Relaxed structures from a DFT study of cyclo[CCH(O)CCHCHCH] adsorbed on Mo(111)

They can include metastable forms and reference structures, such as a clean host or a free molecule. Learned potentials proposed many of the starting structures, and made any amorphous part.

A slab (C6H4Mo84O), relaxed in rev-vdW-DF2 with the first 42 atoms held:
95
Lattice="11.7814 0 0 -5.8907 10.203 0 0 0 25" pbc="T T F"
Mo 9.257 0.486 6
Mo 1.683 1.943 6
Mo 5.891 3.401 6
Mo -1.683 4.859 6
Mo 2.525 6.316 6
Mo 6.732 7.774 6
Mo -0.841 9.231 6
Mo 6.732 0.972 6.909
Mo -0.841 2.429 6.909
Mo 3.366 3.887 6.909
Mo 7.574 5.344 6.909
Mo 0 6.802 6.909
Mo 4.208 8.26 6.909
Mo -3.366 9.717 6.909
Mo 0 0 7.818
Mo 4.208 1.458 7.818
Mo 8.415 2.915 7.818
Mo 0.842 4.373 7.818
Mo 5.049 5.83 7.818
Mo -2.525 7.288 7.818
Mo 1.683 8.745 7.818
Mo 9.257 0.486 8.727
Mo 1.683 1.943 8.727
Mo 5.891 3.401 8.727
Mo -1.683 4.859 8.727
Mo 2.525 6.316 8.727
Mo 6.732 7.774 8.727
Mo -0.841 9.231 8.727
Mo 6.732 0.972 9.636
Mo -0.841 2.429 9.636
Mo 3.366 3.887 9.636
Mo 7.574 5.344 9.636
Mo 0 6.802 9.636
Mo 4.208 8.26 9.636
Mo -3.366 9.717 9.636
Mo 0 0 10.545
Mo 4.208 1.458 10.545
Mo 8.415 2.915 10.545
Mo 0.842 4.373 10.545
Mo 5.049 5.83 10.545
Mo -2.525 7.288 10.545
Mo 1.683 8.745 10.545
Mo 9.258 0.491 11.463
Mo 1.685 1.94 11.467
Mo 5.892 3.403 11.471
Mo -1.681 4.864 11.465
Mo 2.528 6.306 11.464
Mo 6.729 7.775 11.475
Mo -0.851 9.235 11.452
Mo 6.742 0.98 12.366
Mo -0.839 2.42 12.384
Mo 3.365 3.878 12.405
Mo 7.576 5.355 12.411
Mo 0.012 6.782 12.355
Mo 4.196 8.259 12.405
Mo -3.388 9.718 12.379
Mo 4.21 1.454 13.311
Mo 8.395 2.915 13.296
Mo 0.841 4.379 13.3
Mo 5.044 5.831 13.317
Mo -2.52 7.29 13.315
Mo 1.671 8.733 13.257
Mo 5.888 10.193 13.305
Mo -0.84 9.222 14.08
Mo 9.225 0.466 14.245
Mo -1.694 4.834 14.241
Mo 1.687 1.936 14.269
Mo 5.867 3.407 14.259
Mo 2.504 6.343 14.262
Mo 6.722 7.785 14.276
Mo -0.861 2.418 15.006
Mo 3.351 3.879 15.042
Mo 7.592 5.371 15.048
Mo 6.721 0.974 15.058
Mo -0.016 6.776 15.074
Mo 4.157 8.263 15.06
Mo -3.363 9.728 15.072
Mo 8.435 2.959 15.747
Mo 11.723 0.02 15.753
Mo 4.279 1.419 15.802
Mo 0.843 4.306 15.756
Mo 5.039 5.83 15.752
Mo -2.426 7.324 15.815
Mo 1.562 8.791 15.922
O -2.457 9.134 16.925
C 5.731 0.068 16.969
C -0.348 7.864 17.011
C -1.099 9.136 17.416
C 1.06 10.178 17.744
C 0.839 7.718 17.82
H 7.573 0.856 17.928
H 1.305 6.748 18.011
C 1.491 8.913 18.271
H -1.196 9.182 18.517
H 2.389 8.858 18.887

A slab (C6H4Mo84O), relaxed in rev-vdW-DF2 with the first 42 atoms held:
95
Lattice="11.7814 0 0 -5.8907 10.203 0 0 0 25" pbc="T T F"
Mo 9.257 0.486 6
Mo 1.683 1.943 6
Mo 5.891 3.401 6
Mo -1.683 4.859 6
Mo 2.525 6.316 6
Mo 6.732 7.774 6
Mo -0.841 9.231 6
Mo 6.732 0.972 6.909
Mo -0.841 2.429 6.909
Mo 3.366 3.887 6.909
Mo 7.574 5.344 6.909
Mo 0 6.802 6.909
Mo 4.208 8.26 6.909
Mo -3.366 9.717 6.909
Mo 0 0 7.818
Mo 4.208 1.458 7.818
Mo 8.415 2.915 7.818
Mo 0.842 4.373 7.818
Mo 5.049 5.83 7.818
Mo -2.525 7.288 7.818
Mo 1.683 8.745 7.818
Mo 9.257 0.486 8.727
Mo 1.683 1.943 8.727
Mo 5.891 3.401 8.727
Mo -1.683 4.859 8.727
Mo 2.525 6.316 8.727
Mo 6.732 7.774 8.727
Mo -0.841 9.231 8.727
Mo 6.732 0.972 9.636
Mo -0.841 2.429 9.636
Mo 3.366 3.887 9.636
Mo 7.574 5.344 9.636
Mo 0 6.802 9.636
Mo 4.208 8.26 9.636
Mo -3.366 9.717 9.636
Mo 0 0 10.545
Mo 4.208 1.458 10.545
Mo 8.415 2.915 10.545
Mo 0.842 4.373 10.545
Mo 5.049 5.83 10.545
Mo -2.525 7.288 10.545
Mo 1.683 8.745 10.545
Mo 9.263 0.49 11.47
Mo 1.689 1.938 11.466
Mo 5.89 3.399 11.468
Mo -1.693 4.863 11.464
Mo 2.526 6.322 11.453
Mo 6.726 7.774 11.469
Mo -0.838 9.228 11.469
Mo 6.742 0.958 12.404
Mo -0.836 2.438 12.408
Mo 3.373 3.864 12.357
Mo 7.561 5.343 12.404
Mo -0.019 6.797 12.368
Mo 4.215 8.277 12.379
Mo -3.368 9.713 12.39
Mo 11.769 0.006 13.304
Mo 4.21 1.459 13.298
Mo 8.422 2.92 13.315
Mo 0.848 4.37 13.255
Mo 5.034 5.82 13.311
Mo -2.527 7.278 13.302
Mo 1.686 8.743 13.307
Mo 2.516 6.303 14.078
Mo -1.668 4.863 14.25
Mo 9.258 0.499 14.28
Mo 1.668 1.975 14.258
Mo 5.906 3.383 14.252
Mo 6.707 7.768 14.263
Mo -0.84 9.232 14.26
Mo 6.741 0.957 15.041
Mo 7.527 5.341 15.045
Mo -3.371 9.718 15.011
Mo -0.814 2.476 15.065
Mo 3.384 3.87 15.074
Mo -0.003 6.807 15.057
Mo 4.193 8.261 15.067
Mo 0.026 0.036 15.749
Mo -2.593 7.307 15.747
Mo 4.231 1.398 15.752
Mo 8.413 2.926 15.757
Mo 4.936 5.798 15.812
Mo 1.635 8.661 15.796
Mo 0.884 4.469 15.922
O 3.84 7.242 16.922
C 2.971 4.934 17.004
C 1.333 6.71 16.97
C 2.773 6.399 17.412
C 0.434 5.878 17.743
C 2.132 4.086 17.816
H -0.599 6.186 17.934
H 2.367 3.036 18.007
C 0.882 4.621 18.272
H 2.822 6.492 18.513
H 0.214 4.022 18.893

A slab (C6H4Mo84O), relaxed in rev-vdW-DF2 with the first 42 atoms held:
95
Lattice="11.7814 0 0 -5.8907 10.203 0 0 0 25" pbc="T T F"
Mo 9.257 0.486 6
Mo 1.683 1.943 6
Mo 5.891 3.401 6
Mo -1.683 4.859 6
Mo 2.525 6.316 6
Mo 6.732 7.774 6
Mo -0.841 9.231 6
Mo 6.732 0.972 6.909
Mo -0.841 2.429 6.909
Mo 3.366 3.887 6.909
Mo 7.574 5.344 6.909
Mo 0 6.802 6.909
Mo 4.208 8.26 6.909
Mo -3.366 9.717 6.909
Mo 0 0 7.818
Mo 4.208 1.458 7.818
Mo 8.415 2.915 7.818
Mo 0.842 4.373 7.818
Mo 5.049 5.83 7.818
Mo -2.525 7.288 7.818
Mo 1.683 8.745 7.818
Mo 9.257 0.486 8.727
Mo 1.683 1.943 8.727
Mo 5.891 3.401 8.727
Mo -1.683 4.859 8.727
Mo 2.525 6.316 8.727
Mo 6.732 7.774 8.727
Mo -0.841 9.231 8.727
Mo 6.732 0.972 9.636
Mo -0.841 2.429 9.636
Mo 3.366 3.887 9.636
Mo 7.574 5.344 9.636
Mo 0 6.802 9.636
Mo 4.208 8.26 9.636
Mo -3.366 9.717 9.636
Mo 0 0 10.545
Mo 4.208 1.458 10.545
Mo 8.415 2.915 10.545
Mo 0.842 4.373 10.545
Mo 5.049 5.83 10.545
Mo -2.525 7.288 10.545
Mo 1.683 8.745 10.545
Mo 9.254 0.487 11.475
Mo 1.673 1.947 11.453
Mo 5.891 3.405 11.463
Mo -1.682 4.855 11.467
Mo 2.526 6.318 11.471
Mo 6.734 7.778 11.465
Mo -0.838 9.221 11.464
Mo 6.72 0.971 12.405
Mo -0.864 2.43 12.38
Mo 3.375 3.895 12.366
Mo 7.575 5.334 12.384
Mo -0.001 6.793 12.405
Mo 4.21 8.27 12.412
Mo -3.354 9.697 12.355
Mo 0.004 0.002 13.316
Mo 4.195 1.445 13.257
Mo 8.412 2.905 13.305
Mo 0.844 4.369 13.312
Mo 5.029 5.829 13.296
Mo -2.525 7.294 13.3
Mo 1.677 8.746 13.317
Mo 1.685 1.933 14.079
Mo 5.857 3.381 14.245
Mo 6.721 7.748 14.242
Mo 9.245 0.496 14.274
Mo -1.679 4.851 14.268
Mo 2.501 6.321 14.258
Mo -0.863 9.258 14.261
Mo 7.554 5.332 15.007
Mo -0.015 6.793 15.041
Mo 4.225 8.286 15.048
Mo 6.68 0.975 15.06
Mo -0.84 2.44 15.072
Mo 3.355 3.888 15.058
Mo -3.384 9.692 15.074
Mo 5.067 5.873 15.747
Mo 0.097 0.039 15.814
Mo 8.357 2.934 15.754
Mo 0.912 4.332 15.803
Mo -2.522 7.22 15.755
Mo 1.672 8.745 15.752
Mo 4.087 1.503 15.924
O 0.067 1.845 16.928
C 2.177 0.576 17.012
C 2.364 2.984 16.972
C 1.424 1.847 17.418
C 3.583 2.89 17.746
C 3.363 0.429 17.824
H 4.205 3.772 17.933
H -2.062 9.663 18.018
C 4.013 1.626 18.274
H 1.329 1.891 18.52
H 4.91 1.569 18.892
